Crystal record: Zr2CoN2 (I4/mmm)

This crystal was modelled from Hf2CoN2 (I4/mmm; itself a constructed crystal) by replacing Hf by Zr.

Method
VASP relaxed the cell in PBEsol, with PBE PAW potentials (N, Co, Zr_sv), a 520 eV cutoff, Gaussian smearing of 0.1 eV. A copy was also relaxed with the machine-learned potential MACE-MPA-0.

Computing times, on virtual CPUs of a shared Intel Xeon server
Method | k-points | One run
PBEsol (VASP) | 12×12×12 | not given
r2SCAN (VASP) | 12×12×12 | not given
r2SCAN-L (VASP) | 12×12×12 | not given
RPA@PBEsol (VASP) | n/a | not given
MACE-MPA-0 | n/a | under 1 s on 1 CPU
PBEsol+DMFT (w2dynamics) | 16×16×16 | 6.3 min on 8 CPUs
One run is the wall time to compute the 5-atom cell from scratch, at fixed geometry with those k-points, plus any analysis of its bands, orbitals and charges, which differs between methods. The RPA's time for a cell covers about twenty starts of its program, on the primitive cell and several k-meshes, which count as one run. DMFT's k-points and times are for primitive cells, which can have fewer atoms, and one run covers its bands and all the iterations of its loop.

The properties listed below are for a state with no moment on Co. The density of states is a broadened average over interpolated bands, and can be 20% or more from the value at the Fermi level itself.

Properties
Property | Method and value
Formation energy (eV/atom) | PBEsol gives −1.564, MACE-MPA-0 gives −1.356
Volume per atom (Å³) | PBEsol gives 11.74, MACE-MPA-0 gives 12.22
Bulk modulus (GPa) | MACE-MPA-0 gives 234
Density of states at E_F (states/eV per atom) | PBEsol gives 0.38

It has no band gap in PBEsol, and the states at the Fermi level are mainly Co d and Zr d. Dynamical mean-field theory (PBEsol+DMFT in w2dynamics; U = 8.1 eV and J = 0.88 eV on Co d; a static U of 6 eV on N p) describes the paramagnet at 600 K. Such results depend on U and J, and some true Mott insulators stay metals. The paramagnet is a metal whose quasiparticles are damped, so its mass enhancement is rough. It has a mass enhancement of 2.0 and no large unscreened d moment.

Stability
At 0 K, MACE-MPA-0 finds it unstable, with imaginary vibration in a supercell of 20 atoms (down to 42i cm⁻¹). The RPA's numerical error is about 5 meV per atom in a crystal with a clear gap and 15 in one without (40 in a magnetic metal), or at times three times that, so it doesn't resolve smaller differences. Its formation energies count from magnetic elements whose own energies can be 0.1 to 0.2 eV per atom off. In RPA@PBEsol (VASP), at the PBEsol geometry and so with some strain energy, this crystal's formation energy from the elements is −1.407 eV/atom.

Structure
The crystal is tetragonal (I4/mmm). Its primitive cell in extended XYZ format, in Å:
5
Lattice="3.1736 0 0 0 3.1736 0 1.5868 -1.5868 5.8282" pbc="T T T"
N 3.174 0 1.903
N 1.587 1.587 3.925
Co 0 0 0
Zr 3.174 0 4.12
Zr 1.587 1.587 1.708